Relaxed structures from a DFT study of interstitial H near the interface of amorphous HfO2 on amorphous SiO2

They can include metastable forms and reference structures, such as a clean host or a free molecule. Learned potentials proposed many of the starting structures, and made any amorphous part.

A periodic cell (HHf40O150Si35, charge +1), relaxed in r2SCAN:
226
Lattice="11 0 0 0 11 0 0 0 24.3671" pbc="T T T"
O 7.024 3.713 0.048
Si 7.976 2.392 0.178
Hf 8.034 7.372 0.177
Hf 3.355 10.839 0.212
O 0.648 8.703 0.376
O 1.198 3.278 0.555
O 7 1.282 0.916
Hf 4.335 7.639 0.909
O 9.293 2.823 1.067
O 1.63 0.235 1.202
Hf 10.586 4.633 1.172
O 6.261 8.001 1.22
Hf 10.784 10.392 1.329
O 9.045 8.735 1.4
O 8.736 5.843 1.485
Hf 7.258 10.111 1.486
O 9.001 0.165 1.949
O 3.964 0.921 1.862
O 3.436 9.296 1.862
Hf 2.163 2.078 2.079
O 0.67 5.859 2.281
O 4.17 3.403 2.527
O 3.465 6.723 2.472
Hf 5.646 1.983 2.704
O 0.161 1.382 2.841
O 0.242 9.1 2.915
O 5.824 10.806 2.915
O 7.379 3.026 2.975
Hf 9.246 1.895 3.098
O 9.831 4.13 3.211
Hf 7.908 4.982 3.244
Hf 1.66 7.62 3.252
O 7.554 9.151 3.297
O 1.498 3.438 3.42
Hf 9.356 8.293 3.418
Hf 3.724 10.46 3.502
O 5.997 5.525 3.641
Hf 4.033 5.098 3.681
O 2.52 0.993 3.911
O 8.192 0.6 4.348
Hf 0.399 4.982 4.345
O 8.377 6.683 4.332
O 10.942 7.11 4.409
O 2.762 8.774 4.471
O 5.355 1.699 4.629
O 2.209 5.974 4.587
Hf 6.676 10.111 4.846
Hf 1.139 1.976 5.029
O 10.023 2.332 5.151
O 4.689 10.188 5.216
O 3.901 3.896 5.321
O 9.313 9.107 5.299
O 7.673 4.44 5.433
O 6.165 8.181 5.446
O 4.491 6.303 5.581
O 0.302 0.161 5.696
Hf 6.553 6.233 5.732
O 1.296 3.885 5.83
O 10.195 5.303 6.032
Hf 9.217 0.333 6.07
Hf 4.137 8.382 6.143
Hf 9.85 7.306 6.227
Hf 4.47 2.216 6.353
O 2.445 1.651 6.62
Hf 9.107 3.613 6.587
Hf 2.778 5.163 6.597
O 7.308 10.651 6.686
O 8.395 1.829 7.141
O 8.068 6.816 7.068
O 0.487 8.037 7.126
O 2.789 9.731 7.343
Hf 0.836 10.078 7.257
O 4.901 0.57 7.53
O 3.17 7.031 7.459
O 5.945 2.898 7.589
O 9.804 10.313 7.763
O 3.446 3.692 7.935
O 5.098 8.755 7.893
O 0.005 3.057 7.989
O 1.276 5.503 8.031
O 5.857 5.78 8.046
Hf 6.782 0.984 8.225
Hf 1.836 2.258 8.511
O 8.802 4.255 8.483
O 0.887 0.481 8.698
Hf 1.683 7.41 8.8
Hf 4.035 10.347 8.947
Hf 7.806 6.052 8.958
Hf 5.128 4.015 9.242
Hf 10.831 4.636 9.23
O 9.814 6.51 9.226
Hf 4.907 7.374 9.334
O 3.337 1.279 9.493
O 8.441 1.136 9.643
O 0.437 8.951 9.571
O 6.102 10.46 9.588
O 3.193 8.494 9.66
Hf 10.088 10.82 9.736
O 6.938 7.612 9.804
O 3.81 5.787 9.92
O 5.974 2.213 10.044
O 6.88 4.646 10.192
O 1.394 3.537 10.267
O 1.08 6.272 10.498
Hf 7.979 2.924 10.58
O 9.064 9.281 10.649
O 9.846 3.714 10.89
Hf 10.413 7.687 10.878
O 3.996 3.642 11.007
Hf 7.055 9.363 10.991
O 10.83 0.909 11.155
O 5.12 8.334 11.288
O 3.887 10.584 11.26
Hf 4.191 1.668 11.386
Hf 2.6 5.069 11.449
Hf 0.275 2.626 11.896
O 8.96 6.64 11.852
Si 4.171 9.303 12.203
O 7.333 10.894 12.169
O 2.37 1.89 12.335
O 7.849 2.443 12.442
O 0.348 7.902 12.566
O 5.421 1.572 12.903
Si 6.986 1.197 13.047
O 1.039 4.362 12.971
O 3.482 5.906 13.012
O 7.253 8.207 12.964
O 2.917 8.69 13.02
Si 8.38 7.038 13.284
O 5.2 9.738 13.417
Si 1.852 1.435 13.839
O 0.328 1.931 13.783
O 1.986 10.865 14.009
O 7.688 5.829 14.098
Si 0.044 7.616 14.115
Si 6.162 8.666 14.139
O 9.661 4.177 14.282
O 9.435 7.766 14.284
Si 0.259 4.584 14.425
Si 4.325 6.039 14.376
O 5.364 7.303 14.413
Si 2.287 9.35 14.377
O 7.406 0.928 14.584
O 5.064 4.607 14.609
O 0.448 6.165 14.661
O 2.804 2.168 14.899
O 0.933 8.679 14.934
Si 8.39 4.775 15.116
O 7.042 9.375 15.296
O 3.353 9.279 15.594
O 7.232 3.808 15.741
Si 7.619 10.856 15.747
O 0.719 3.913 15.824
O 3.496 6.298 15.77
Si 5.613 3.897 15.965
O 4.962 2.44 16.27
O 9.165 10.919 16.259
Si 3.41 1.999 16.382
O 9.061 5.547 16.373
O 0.298 1.451 16.822
O 3.119 0.513 16.925
O 6.751 0.268 17.042
Si 0.911 2.954 17.105
Si 3.324 9.936 17.065
O 5.082 4.798 17.23
Si 4.262 6.208 17.201
Si 9.994 0.683 17.426
O 2.511 2.922 17.369
O 5.441 7.299 17.42
O 4.72 9.759 17.794
Si 8.987 5.756 17.956
O 2.296 9.107 18.024
O 9.14 1.83 18.225
Si 6.12 10.376 18.207
O 10.33 6.537 18.443
O 3.171 6.553 18.365
O 7.768 6.654 18.398
O 0.189 3.46 18.474
Si 6.492 7.547 18.622
O 7.014 9.078 18.579
O 10.379 10.606 18.582
O 8.766 4.37 18.738
Si 9.707 3.112 19.051
Si 2.634 7.917 19.07
O 5.934 0.287 19.508
Si 10.684 7.233 19.834
O 1.286 7.546 19.907
O 5.875 7.141 20.07
Si 9.881 10.235 20.076
O 3.632 8.443 20.248
O 9.924 8.613 20.178
O 8.394 10.756 20.411
Si 6.998 0.522 20.68
O 9.674 2.877 20.668
O 7.201 2.107 20.794
O 10.464 6.181 21.067
Si 4.723 7.587 21.106
O 10.879 10.927 21.151
H 1.418 7.519 21.526
Si 8.357 2.864 21.623
O 3.878 6.331 21.696
O 7.828 4.346 21.985
O 6.329 10.978 22.039
O 5.415 8.498 22.269
O 1.059 7.563 22.473
Si 0.405 0.4 22.598
O 0.98 1.93 22.561
O 5.208 4.282 22.623
Si 10.558 6.547 22.635
O 2.588 4.161 22.777
Si 3.878 5.179 22.864
O 1.725 10.344 22.872
O 8.535 2.064 23.038
Si 6.156 9.735 23.02
Si 6.7 4.657 23.122
O 9.416 7.506 23.121
Si 1.967 2.839 23.496
O 6.81 6.19 23.529
Si 1.597 8.798 23.503
O 10.801 5.368 23.683
O 10.441 0.095 23.824
O 3.162 8.659 23.828
O 7.527 9.353 23.79
O 3.11 1.821 24.04
O 3.942 5.97 24.262
O 5.286 10.241 24.313

A periodic cell (HHf40O150Si35, charge +1), relaxed in r2SCAN:
226
Lattice="11 0 0 0 11 0 0 0 24.3671" pbc="T T T"
O 7.039 3.71 0.051
Si 7.994 2.391 0.181
Hf 8.038 7.372 0.164
Hf 3.318 10.806 0.228
O 0.704 8.692 0.409
O 1.195 3.286 0.558
O 7.024 1.276 0.92
Hf 4.328 7.63 0.911
O 9.311 2.823 1.066
O 1.597 0.26 1.231
Hf 10.597 4.652 1.164
O 6.253 8.01 1.208
Hf 10.789 10.344 1.298
O 9.051 8.729 1.398
O 8.727 5.842 1.474
Hf 7.275 10.118 1.492
O 3.962 0.909 1.867
O 3.42 9.296 1.866
O 9.038 0.163 1.954
Hf 2.187 2.104 2.085
O 0.661 5.887 2.289
O 4.177 3.394 2.512
O 3.455 6.722 2.477
Hf 5.653 1.977 2.699
O 0.193 1.475 2.925
O 0.235 9.111 2.932
O 5.831 10.808 2.915
O 7.385 3.025 2.969
Hf 9.258 1.904 3.1
O 9.832 4.144 3.215
Hf 7.902 4.983 3.226
Hf 1.658 7.633 3.252
O 7.557 9.154 3.295
O 1.563 3.504 3.416
Hf 9.356 8.296 3.425
Hf 3.723 10.471 3.506
O 5.982 5.512 3.63
Hf 4.01 5.085 3.675
O 2.54 1.015 3.923
O 8.197 0.603 4.346
Hf 0.394 5.003 4.345
O 8.363 6.682 4.321
O 10.935 7.122 4.423
O 2.759 8.787 4.476
O 5.361 1.707 4.627
O 2.203 5.997 4.601
Hf 6.68 10.114 4.846
Hf 1.125 1.996 5.007
O 10.005 2.347 5.169
O 4.694 10.196 5.217
O 3.893 3.9 5.324
O 9.298 9.106 5.307
O 7.66 4.441 5.428
O 6.162 8.187 5.439
O 4.489 6.307 5.579
O 0.293 0.177 5.683
Hf 6.548 6.236 5.709
O 1.284 3.893 5.83
O 10.186 5.313 6.038
Hf 9.21 0.353 6.074
Hf 4.136 8.386 6.138
Hf 9.843 7.315 6.24
Hf 4.461 2.215 6.345
O 2.436 1.654 6.617
Hf 9.091 3.628 6.583
Hf 2.772 5.171 6.596
O 7.306 10.661 6.687
O 8.053 6.81 7.063
O 0.484 8.053 7.13
O 8.384 1.841 7.151
Hf 0.838 10.096 7.236
O 2.788 9.732 7.339
O 4.894 0.573 7.529
O 3.175 7.035 7.466
O 5.932 2.901 7.588
O 9.809 10.321 7.758
O 3.436 3.699 7.939
O 5.095 8.762 7.891
O 0.006 3.062 8.002
O 1.27 5.516 8.027
O 5.843 5.779 8.06
Hf 6.773 0.992 8.226
Hf 1.834 2.262 8.501
O 8.799 4.257 8.492
O 0.892 0.479 8.694
Hf 1.678 7.422 8.797
Hf 4.026 10.352 8.943
Hf 7.796 6.052 8.956
Hf 5.123 4.018 9.239
Hf 10.829 4.644 9.23
O 9.807 6.52 9.215
Hf 4.9 7.378 9.327
O 3.334 1.284 9.495
O 8.437 1.132 9.646
O 0.431 8.956 9.585
O 6.092 10.465 9.588
O 3.187 8.502 9.661
Hf 10.094 10.817 9.731
O 6.93 7.614 9.803
O 3.802 5.795 9.928
O 5.972 2.215 10.045
O 6.876 4.644 10.195
O 1.395 3.548 10.274
O 1.072 6.276 10.493
Hf 7.981 2.926 10.573
O 9.059 9.283 10.649
O 9.846 3.719 10.895
Hf 10.406 7.686 10.873
O 3.994 3.646 11.01
Hf 7.049 9.367 10.979
O 10.832 0.913 11.15
O 5.115 8.338 11.29
O 3.88 10.589 11.267
Hf 4.193 1.672 11.382
Hf 2.598 5.073 11.444
O 8.952 6.632 11.842
Hf 0.276 2.63 11.891
Si 4.164 9.305 12.204
O 7.32 10.886 12.177
O 2.372 1.891 12.34
O 7.851 2.438 12.437
O 0.343 7.886 12.567
O 5.418 1.578 12.906
Si 6.982 1.198 13.043
O 1.032 4.365 12.979
O 3.477 5.9 13.024
O 7.245 8.2 12.955
O 2.909 8.689 13.023
Si 8.37 7.03 13.271
O 5.186 9.734 13.428
Si 1.849 1.435 13.837
O 0.327 1.933 13.784
O 1.983 10.865 14.02
O 7.678 5.819 14.086
Si 0.034 7.609 14.113
Si 6.16 8.661 14.13
O 9.661 4.18 14.308
O 9.424 7.753 14.277
Si 0.261 4.584 14.433
Si 4.329 6.032 14.378
O 5.366 7.297 14.417
Si 2.272 9.346 14.375
O 7.401 0.93 14.583
O 5.068 4.6 14.618
O 0.444 6.165 14.679
O 2.8 2.158 14.907
O 0.916 8.681 14.931
Si 8.384 4.784 15.118
O 7.043 9.367 15.288
O 3.328 9.263 15.608
O 7.239 3.805 15.749
Si 7.605 10.851 15.739
O 0.726 3.915 15.834
O 3.516 6.292 15.786
Si 5.62 3.88 15.965
O 4.967 2.424 16.267
O 9.146 10.916 16.266
Si 3.415 1.99 16.384
O 9.026 5.592 16.375
O 0.295 1.446 16.811
O 3.137 0.503 16.942
O 6.711 0.251 17.023
Si 0.915 2.944 17.103
Si 3.318 9.926 17.07
O 5.088 4.768 17.242
Si 4.299 6.189 17.203
Si 9.991 0.68 17.418
O 2.515 2.908 17.374
O 5.5 7.256 17.427
O 4.704 9.711 17.817
Si 9.005 5.756 17.959
O 2.281 9.099 18.047
O 9.141 1.823 18.224
Si 6.108 10.36 18.201
O 10.378 6.512 18.447
O 3.205 6.558 18.37
O 0.198 3.444 18.478
O 7.837 6.68 18.49
Si 6.525 7.542 18.643
O 7.023 9.078 18.57
O 10.391 10.605 18.57
O 8.781 4.362 18.718
Si 9.714 3.101 19.051
Si 2.703 7.924 19.064
O 5.938 0.276 19.5
Si 10.623 7.199 19.862
O 1.314 7.508 19.955
O 5.874 7.153 20.077
Si 9.897 10.245 20.067
O 9.949 8.616 20.154
O 3.629 8.434 20.284
O 8.407 10.749 20.402
Si 7.006 0.513 20.672
O 9.677 2.876 20.666
O 7.213 2.097 20.781
H 1.468 7.543 20.98
O 10.446 6.18 21.095
Si 4.739 7.576 21.141
O 10.91 10.916 21.135
Si 8.359 2.859 21.622
O 3.899 6.311 21.702
O 7.818 4.336 21.976
O 6.336 10.971 22.027
O 5.428 8.497 22.285
O 1.048 7.579 22.451
Si 0.422 0.373 22.599
O 0.98 1.91 22.57
O 5.21 4.262 22.636
Si 10.638 6.623 22.663
O 2.592 4.142 22.776
Si 3.88 5.159 22.877
O 1.736 10.324 22.891
O 8.541 2.06 23.035
Si 6.15 9.75 23.034
Si 6.703 4.65 23.125
O 9.42 7.517 23.124
Si 1.963 2.827 23.506
O 6.808 6.186 23.52
Si 1.598 8.735 23.476
O 10.828 5.412 23.704
O 10.43 0.051 23.796
O 3.172 8.636 23.826
O 7.522 9.371 23.801
O 3.095 1.81 24.069
O 3.945 5.951 24.273
O 5.265 10.271 24.301

A periodic cell (HHf40O150Si35, net moment 1 μB), relaxed in r2SCAN:
226
Lattice="11 0 0 0 11 0 0 0 24.3671" pbc="T T T"
Si 8.05 2.499 0.141
Hf 3.381 10.811 0.205
Hf 8.141 7.406 0.373
O 1.306 3.23 0.538
O 0.95 8.773 0.727
O 7.03 1.429 0.869
Hf 4.261 7.54 0.882
O 9.373 2.836 1.042
O 6.202 7.616 0.989
Hf 10.656 4.62 1.124
O 8.803 5.63 1.239
O 1.721 0.334 1.271
O 9.147 8.824 1.355
Hf 7.337 10.323 1.455
Hf 10.881 10.521 1.484
O 4.028 1.002 1.842
O 3.603 9.344 1.84
O 9.016 0.276 1.964
Hf 2.267 2.17 2.114
O 0.647 5.922 2.289
O 4.131 3.464 2.545
O 3.39 6.74 2.487
Hf 5.668 2.087 2.739
O 0.144 1.391 2.882
O 7.391 3.159 2.916
O 5.898 10.945 2.926
Hf 9.23 2.012 3.134
O 0.155 9.223 3.066
O 9.8 4.206 3.241
Hf 7.944 5.176 3.152
Hf 1.567 7.692 3.216
O 7.463 9.144 3.151
O 1.458 3.49 3.413
Hf 9.277 8.321 3.389
Hf 3.772 10.519 3.467
Hf 4.023 5.178 3.714
O 5.995 5.555 3.651
O 2.554 1.054 3.925
O 8.187 0.657 4.335
Hf 0.374 5.043 4.355
O 10.881 7.161 4.399
O 2.77 8.83 4.41
O 8.34 6.708 4.482
O 5.356 1.819 4.65
O 2.169 6.046 4.617
Hf 6.727 10.084 4.823
Hf 1.124 2.011 5.013
O 10.004 2.378 5.16
O 4.738 10.222 5.177
O 3.853 3.936 5.33
O 9.104 9.154 5.317
O 6.15 8.19 5.434
O 7.617 4.445 5.509
O 4.477 6.331 5.582
O 0.274 0.193 5.676
O 1.264 3.915 5.83
Hf 6.556 6.226 5.755
Hf 9.19 0.376 6.071
O 10.174 5.352 6.057
Hf 4.129 8.419 6.105
Hf 9.764 7.359 6.206
Hf 4.451 2.267 6.367
O 2.422 1.68 6.622
Hf 9.081 3.662 6.59
Hf 2.744 5.201 6.597
O 7.276 10.708 6.676
O 8.038 6.841 7.128
O 0.432 8.091 7.112
O 8.389 1.863 7.161
Hf 0.829 10.121 7.23
O 2.781 9.761 7.32
O 3.15 7.072 7.446
O 4.88 0.602 7.531
O 5.925 2.923 7.622
O 9.798 10.354 7.76
O 3.429 3.724 7.947
O 5.085 8.782 7.872
O 0.015 3.077 8.018
O 1.255 5.547 8.036
O 5.84 5.79 8.082
Hf 6.77 1.01 8.224
Hf 1.835 2.277 8.516
O 8.806 4.277 8.502
O 0.893 0.491 8.699
Hf 1.657 7.457 8.78
Hf 4.027 10.372 8.937
Hf 7.805 6.059 8.999
Hf 10.83 4.66 9.239
Hf 5.114 4.04 9.268
O 9.805 6.525 9.277
Hf 4.902 7.399 9.312
O 3.334 1.303 9.517
O 3.181 8.522 9.645
O 0.42 8.977 9.592
O 6.101 10.473 9.586
O 8.428 1.141 9.658
Hf 10.092 10.825 9.736
O 6.933 7.635 9.81
O 3.826 5.807 9.936
O 5.963 2.227 10.077
O 6.876 4.646 10.223
O 1.403 3.575 10.274
O 1.097 6.317 10.502
Hf 7.97 2.92 10.606
O 9.06 9.29 10.665
O 9.839 3.727 10.9
Hf 10.421 7.701 10.907
O 3.99 3.664 11.047
Hf 7.049 9.38 10.995
O 10.832 0.935 11.147
O 5.12 8.335 11.272
O 3.917 10.602 11.264
Hf 4.203 1.684 11.41
Hf 2.613 5.114 11.472
Hf 0.286 2.657 11.872
O 8.986 6.627 11.888
Si 4.184 9.306 12.19
O 7.353 10.886 12.208
O 2.376 1.88 12.359
O 7.849 2.435 12.471
O 0.351 7.899 12.606
O 5.433 1.561 12.935
O 1.069 4.385 12.942
O 3.506 5.943 13.045
O 7.26 8.174 12.968
O 2.91 8.704 12.969
Si 6.998 1.185 13.089
Si 8.396 7.024 13.315
O 5.228 9.716 13.399
Si 1.786 1.366 13.815
O 0.321 2.02 13.783
O 1.642 10.782 13.799
O 7.717 5.817 14.144
Si 0.051 7.572 14.149
Si 6.191 8.665 14.147
O 9.667 4.127 14.232
O 9.444 7.759 14.321
Si 2.204 9.373 14.283
Si 0.265 4.528 14.397
Si 4.347 6.053 14.416
O 5.392 7.316 14.489
O 7.428 0.918 14.633
O 5.066 4.602 14.612
O 0.423 6.107 14.663
O 2.804 1.853 14.947
O 0.991 8.577 14.98
Si 8.425 4.72 15.116
O 7.103 9.372 15.281
O 3.336 9.558 15.408
O 7.237 3.779 15.731
O 0.765 3.853 15.777
O 3.522 6.3 15.809
Si 7.737 10.82 15.76
Si 5.617 3.855 15.948
O 4.98 2.383 16.221
O 9.315 10.875 16.183
Si 3.444 1.903 16.427
O 9.185 5.39 16.378
O 0.398 1.399 16.835
Si 3.429 9.914 16.97
Si 0.957 2.929 17.079
O 7.022 0.163 17.165
O 3.208 0.495 17.173
O 5.068 4.725 17.225
O 2.561 2.93 17.321
Si 4.157 6.075 17.293
Si 10.077 0.63 17.41
O 4.934 9.689 17.409
O 5.193 7.195 17.83
O 2.467 8.931 17.804
Si 8.962 5.692 17.939
O 9.198 1.807 18.131
O 7.61 6.501 18.084
Si 6.197 10.239 18.183
O 2.929 6.301 18.334
O 0.209 3.458 18.425
O 10.199 6.547 18.512
O 10.418 10.582 18.61
O 6.982 8.919 18.697
O 8.756 4.322 18.763
Si 6.486 7.386 18.762
Si 9.733 3.072 18.997
Si 2.594 7.784 18.95
O 5.878 0.139 19.479
O 1.212 7.677 19.736
Si 10.684 7.234 19.885
O 3.705 8.334 20.02
Si 9.883 10.187 20.096
O 9.843 8.579 20.224
O 6.301 6.919 20.308
O 8.387 10.731 20.344
Si 6.967 0.435 20.624
O 9.698 2.763 20.602
O 7.19 2.019 20.719
H 3.379 8.34 20.924
O 10.528 6.176 21.106
O 10.843 10.85 21.226
Si 8.367 2.769 21.526
O 7.782 4.253 21.788
O 4.201 6.203 21.784
Si 5.642 6.975 21.763
O 6.367 10.941 22.029
O 5.575 8.475 22.353
O 0.935 1.852 22.594
Si 0.396 0.309 22.67
O 5.183 4.031 22.71
O 2.578 4.068 22.691
Si 10.649 6.568 22.68
O 0.929 7.62 22.691
Si 6.69 4.564 22.933
Si 3.886 5.018 22.899
O 6.607 6.209 22.908
O 8.554 2.084 22.998
O 1.721 10.293 22.991
Si 6.234 9.76 23.086
O 9.308 7.281 23.169
Si 1.995 2.745 23.454
Si 1.596 8.719 23.633
O 10.921 5.319 23.673
O 3.217 8.608 23.798
O 10.455 0.008 23.919
O 3.182 1.732 23.887
O 7.589 9.423 23.896
O 7.191 3.894 24.317
O 3.891 5.802 24.304
O 5.353 10.312 24.339

A periodic cell (HHf40O150Si35, net moment 1 μB), relaxed in r2SCAN:
226
Lattice="11 0 0 0 11 0 0 0 24.3671" pbc="T T T"
O 7.044 3.68 0.058
Si 7.987 2.354 0.177
Hf 8.102 7.319 0.174
Hf 3.445 10.847 0.235
O 1.352 3.166 0.524
O 0.726 8.794 0.459
O 7.011 1.241 0.904
Hf 4.359 7.655 0.887
O 1.659 0.306 1.055
O 9.321 2.757 1.052
Hf 10.598 4.569 1.15
O 6.282 7.975 1.229
O 8.789 5.759 1.445
O 9.044 8.704 1.407
Hf 10.842 10.445 1.379
Hf 7.269 10.056 1.481
O 3.978 0.952 1.833
O 3.468 9.3 1.857
O 9.012 0.136 1.961
Hf 2.173 2.069 2.134
O 0.679 5.84 2.23
O 3.495 6.718 2.449
O 4.194 3.393 2.545
Hf 5.671 1.973 2.718
O 0.176 1.325 2.801
O 7.4 3.011 2.949
O 5.818 10.798 2.913
O 0.257 9.155 2.95
Hf 9.248 1.873 3.105
O 9.85 4.065 3.225
Hf 7.964 4.966 3.233
Hf 1.66 7.583 3.232
O 7.553 9.149 3.304
O 1.506 3.426 3.42
Hf 9.384 8.337 3.431
Hf 3.729 10.428 3.525
O 6.033 5.52 3.61
Hf 4.074 5.11 3.682
O 2.518 0.952 3.923
O 8.182 0.6 4.349
Hf 0.422 5.007 4.301
O 8.382 6.693 4.34
O 10.945 7.12 4.388
O 2.802 8.755 4.456
O 5.382 1.698 4.643
O 2.257 5.965 4.583
Hf 6.68 10.122 4.848
Hf 1.135 1.994 5.041
O 10.014 2.27 5.16
O 4.694 10.196 5.238
O 3.911 3.89 5.316
O 9.29 9.13 5.336
O 7.685 4.417 5.422
O 6.176 8.2 5.441
O 4.542 6.297 5.576
O 0.316 0.151 5.706
Hf 6.605 6.247 5.657
O 1.309 3.875 5.839
O 10.198 5.285 6.013
Hf 9.223 0.322 6.073
Hf 4.156 8.367 6.134
Hf 9.849 7.293 6.195
Hf 4.481 2.226 6.358
O 2.458 1.649 6.62
Hf 9.12 3.606 6.571
Hf 2.769 5.161 6.575
O 7.304 10.654 6.695
O 8.398 1.825 7.149
O 8.068 6.786 7.064
O 0.473 8.035 7.131
O 2.792 9.73 7.342
Hf 0.837 10.072 7.263
O 3.151 7.034 7.428
O 4.907 0.574 7.536
O 5.951 2.903 7.601
O 9.807 10.328 7.779
O 3.45 3.695 7.939
O 5.099 8.746 7.9
O 0.003 3.048 7.995
O 1.272 5.499 8.041
O 5.829 5.778 8.114
Hf 6.792 0.981 8.224
Hf 1.839 2.261 8.494
O 8.803 4.253 8.47
O 0.9 0.476 8.71
Hf 1.686 7.406 8.795
Hf 4.034 10.346 8.935
Hf 7.795 6.038 8.953
Hf 5.123 4.024 9.239
Hf 10.825 4.635 9.226
O 9.794 6.495 9.268
Hf 4.915 7.375 9.345
O 3.337 1.284 9.488
O 0.433 8.942 9.583
O 6.108 10.453 9.59
O 8.441 1.126 9.655
O 3.193 8.494 9.658
Hf 10.098 10.814 9.744
O 6.949 7.608 9.821
O 3.781 5.805 9.924
O 5.969 2.21 10.055
O 6.889 4.634 10.207
O 1.39 3.542 10.27
O 1.071 6.275 10.505
Hf 7.975 2.917 10.581
O 9.068 9.283 10.667
O 9.84 3.712 10.891
Hf 10.41 7.679 10.89
O 3.993 3.654 11.009
Hf 7.059 9.367 10.991
O 10.826 0.908 11.17
O 3.887 10.591 11.249
O 5.125 8.338 11.299
Hf 4.19 1.679 11.368
Hf 2.588 5.076 11.442
Hf 0.273 2.632 11.887
O 8.964 6.654 11.904
Si 4.168 9.314 12.194
O 7.32 10.897 12.182
O 2.366 1.897 12.329
O 7.836 2.448 12.447
O 0.348 7.903 12.582
O 5.402 1.581 12.902
Si 6.965 1.207 13.045
O 1.023 4.369 12.974
O 3.469 5.919 13.007
O 7.249 8.229 12.993
O 2.905 8.708 13.003
Si 8.381 7.071 13.325
O 5.183 9.757 13.417
Si 1.847 1.45 13.832
O 0.324 1.945 13.783
O 1.968 10.879 14.011
Si 0.045 7.622 14.13
Si 6.141 8.689 14.149
O 7.688 5.874 14.16
O 9.638 4.182 14.274
O 9.44 7.805 14.317
Si 0.238 4.583 14.423
Si 4.305 6.058 14.371
O 5.34 7.325 14.415
Si 2.283 9.363 14.363
O 7.368 0.955 14.591
O 5.058 4.634 14.612
O 0.426 6.163 14.672
O 2.8 2.191 14.888
O 0.948 8.677 14.944
Si 8.393 4.788 15.141
O 7.006 9.409 15.315
O 3.366 9.302 15.564
Si 7.613 10.884 15.746
O 7.219 3.838 15.765
O 0.692 3.899 15.82
O 3.454 6.306 15.754
Si 5.6 3.932 15.974
O 9.174 10.946 16.205
O 4.951 2.473 16.277
Si 3.4 2.027 16.373
O 9.115 5.508 16.399
O 0.302 1.437 16.849
O 3.116 0.538 16.905
Si 3.344 9.963 17.031
O 6.809 0.314 17.078
Si 0.891 2.956 17.109
O 5.049 4.834 17.23
Si 4.212 6.236 17.191
Si 9.978 0.672 17.413
O 2.493 2.937 17.367
O 5.371 7.351 17.383
O 4.755 9.803 17.72
Si 8.956 5.752 17.974
O 2.334 9.153 18.004
O 9.137 1.82 18.223
Si 6.136 10.395 18.199
O 7.664 6.602 18.283
O 3.133 6.573 18.361
O 0.163 3.467 18.474
O 10.236 6.574 18.507
O 7.018 9.078 18.538
O 10.293 10.54 18.54
Si 6.451 7.56 18.566
O 8.728 4.362 18.754
Si 9.682 3.111 19.052
Si 2.589 7.944 19.061
O 5.872 0.27 19.516
O 1.212 7.664 19.799
Si 10.673 7.244 19.901
O 5.85 7.173 20.02
Si 9.784 10.206 20.039
O 3.598 8.46 20.253
O 9.858 8.609 20.262
O 8.303 10.729 20.372
Si 6.932 0.512 20.693
O 9.638 2.861 20.664
O 7.156 2.092 20.808
O 10.745 0.042 21.061
O 10.49 6.149 21.084
Si 4.699 7.572 21.077
Si 8.325 2.854 21.623
O 3.916 6.272 21.626
H 1.98 10.011 21.722
O 7.792 4.328 21.989
O 6.293 10.945 22.054
O 5.404 8.462 22.255
Si 0.242 0.421 22.534
O 0.96 1.871 22.536
O 1.527 10.123 22.578
O 2.609 4.103 22.733
O 5.196 4.262 22.68
Si 10.706 6.443 22.668
O 1.13 7.309 22.683
Si 3.859 5.17 22.837
O 8.535 2.035 23.023
Si 6.186 9.669 23.013
Si 6.691 4.643 23.153
O 9.517 7.361 23.198
Si 2.048 2.74 23.43
Si 1.576 8.572 23.538
O 10.797 5.154 23.635
O 6.799 6.172 23.564
O 3.223 1.646 23.705
O 7.571 9.283 23.741
O 10.419 0.023 23.805
O 3.159 8.746 23.794
O 3.883 6.022 24.203
O 5.351 10.154 24.339
